Relaxed structures from a DFT study of gaseous SeH(CF3); name: hydrido(trifluoromethyl)selenium

They can include metastable forms and fragments. An ion may have rearranged or come apart. Learned potentials proposed many of the starting structures.

The neutral form of SeH(CF3) (1 C, 3 F, 1 H and 1 Se atoms, singlet), relaxed in ωB97X-D3(BJ):
6
pbc="F F F"
Se 0.366 -0.494 1.424
H -1.086 -0.595 1.576
F 1.427 0.361 -0.895
C 0.197 0.152 -0.409
F -0.421 -0.726 -1.209
F -0.483 1.302 -0.487

The cation of SeH(CF3) (1 C, 3 F, 1 H and 1 Se atoms, charge +1, doublet), relaxed in ωB97X-D3(BJ):
6
pbc="F F F"
Se 0.676 -0.467 1.339
H -0.721 -0.66 1.78
F 1.183 0.481 -1.176
C 0.091 0.192 -0.525
F -0.568 -0.79 -1.083
F -0.662 1.244 -0.335

The anion of SeH(CF3) (1 C, 3 F, 1 H and 1 Se atoms, charge -1, doublet), relaxed in ωB97X-D3(BJ):
6
pbc="F F F"
Se 0.387 -0.664 1.923
H -1.073 -0.652 1.816
F 1.424 0.416 -1.06
C 0.177 0.192 -0.539
F -0.421 -0.672 -1.426
F -0.493 1.381 -0.713
